Relaxed crystal structures

MoBSe3 (P-3m1), relaxed in r2SCAN+rVV10:
{"group": "P-3m1", "cell": {"a": 3.287, "c": 20.138}, "sites": [["B", "2c", 0, 0, 0.0417], ["Se", "2d", "1/3", "2/3", 0.087], ["Se", "2d", "2/3", "1/3", 0.2544], ["Mo", "2d", "1/3", "2/3", 0.337], ["Se", "2d", "2/3", "1/3", 0.4196]]}

TaBSe3 (P3m1), relaxed in r2SCAN+rVV10:
{"group": "P3m1", "cell": {"a": 3.4, "c": 9.355}, "sites": [["Se", "1a", 0, 0, 0], ["Ta", "1b", "1/3", "2/3", 0.1791], ["Se", "1a", 0, 0, 0.3546], ["B", "1a", 0, 0, 0.5677], ["Se", "1c", "2/3", "1/3", 0.6607]]}

IrSiSe3 (P-31m), relaxed in r2SCAN+rVV10:
{"group": "P-31m", "cell": {"a": 6.237, "c": 6.54}, "sites": [["Ir", "2c", "1/3", "2/3", 0], ["Si", "2e", 0, 0, 0.1702], ["Se", "6k", 0.3659, 0, 0.2371]]}

PtGaSe3 (P-3m1), relaxed in r2SCAN+rVV10:
{"group": "P-3m1", "cell": {"a": 3.735, "c": 18.836}, "sites": [["Ga", "2c", 0, 0, 0.0644], ["Se", "2d", "1/3", "2/3", 0.1262], ["Se", "2d", "2/3", "1/3", 0.2909], ["Pt", "2c", 0, 0, 0.36], ["Se", "2d", "1/3", "2/3", 0.4285]]}

WBSe3 (R3m), relaxed in r2SCAN+rVV10:
{"group": "R3m", "cell": {"a": 3.276, "c": 60.866}, "sites": [["B", "3a", 0, 0, 0.014], ["B", "3a", 0, 0, 0.9859], ["Se", "3a", 0, 0, 0.6959], ["Se", "3a", 0, 0, 0.6373], ["Se", "3a", 0, 0, 0.4181], ["W", "3a", 0, 0, 0.779], ["Se", "3a", 0, 0, 0.4731], ["Se", "3a", 0, 0, 0.8599], ["W", "3a", 0, 0, 0.5541], ["Se", "3a", 0, 0, 0.9149]]}

WBSe3 (P3m1), relaxed in r2SCAN+rVV10:
{"group": "P3m1", "cell": {"a": 3.277, "c": 20.348}, "sites": [["B", "1a", 0, 0, 0.0422], ["B", "1a", 0, 0, 0.9582], ["Se", "1b", "1/3", "2/3", 0.0879], ["Se", "1b", "1/3", "2/3", 0.9125], ["Se", "1c", "2/3", "1/3", 0.2539], ["W", "1b", "1/3", "2/3", 0.3362], ["Se", "1c", "2/3", "1/3", 0.4184], ["Se", "1a", 0, 0, 0.5789], ["W", "1c", "2/3", "1/3", 0.6611], ["Se", "1a", 0, 0, 0.7433]]}

WBSe3 (P-3m1), relaxed in r2SCAN+rVV10:
{"group": "P-3m1", "cell": {"a": 3.284, "c": 40.507}, "sites": [["Se", "2d", "1/3", "2/3", 0.0447], ["B", "2c", 0, 0, 0.0672], ["B", "2c", 0, 0, 0.1087], ["Se", "2d", "2/3", "1/3", 0.1313], ["Se", "2d", "1/3", "2/3", 0.2147], ["W", "2d", "2/3", "1/3", 0.256], ["Se", "2d", "1/3", "2/3", 0.2973], ["Se", "2d", "2/3", "1/3", 0.3774], ["W", "2d", "1/3", "2/3", 0.4187], ["Se", "2d", "2/3", "1/3", 0.4599]]}

WBSe3 (R-3m), relaxed in r2SCAN+rVV10:
{"group": "R-3m", "cell": {"a": 3.283, "c": 60.6}, "sites": [["B", "6c", 0, 0, 0.0139], ["Se", "6c", 0, 0, 0.3044], ["Se", "6c", 0, 0, 0.0847], ["W", "6c", 0, 0, 0.221], ["Se", "6c", 0, 0, 0.1399]]}
